Relaxed crystal structures

InGaN2 (Pmc21), relaxed in HSE06:
{"group": "Pmc2_1", "cell": {"a": 3.343, "b": 5.844, "c": 5.44}, "sites": [["In", "2a", 0, 0.1736, 0], ["Ga", "2b", 0.5, 0.3392, 0.4989], ["N", "2a", 0, 0.1831, 0.602], ["N", "2b", 0.5, 0.356, 0.141]]}

AlBN2 (Pmc21), relaxed in HSE06:
{"group": "Pmc2_1", "cell": {"a": 2.813, "b": 4.994, "c": 4.541}, "sites": [["Al", "2a", 0, 0.1787, 0], ["B", "2b", 0.5, 0.3495, 0.4892], ["N", "2a", 0, 0.1903, 0.5862], ["N", "2b", 0.5, 0.3737, 0.1444]]}
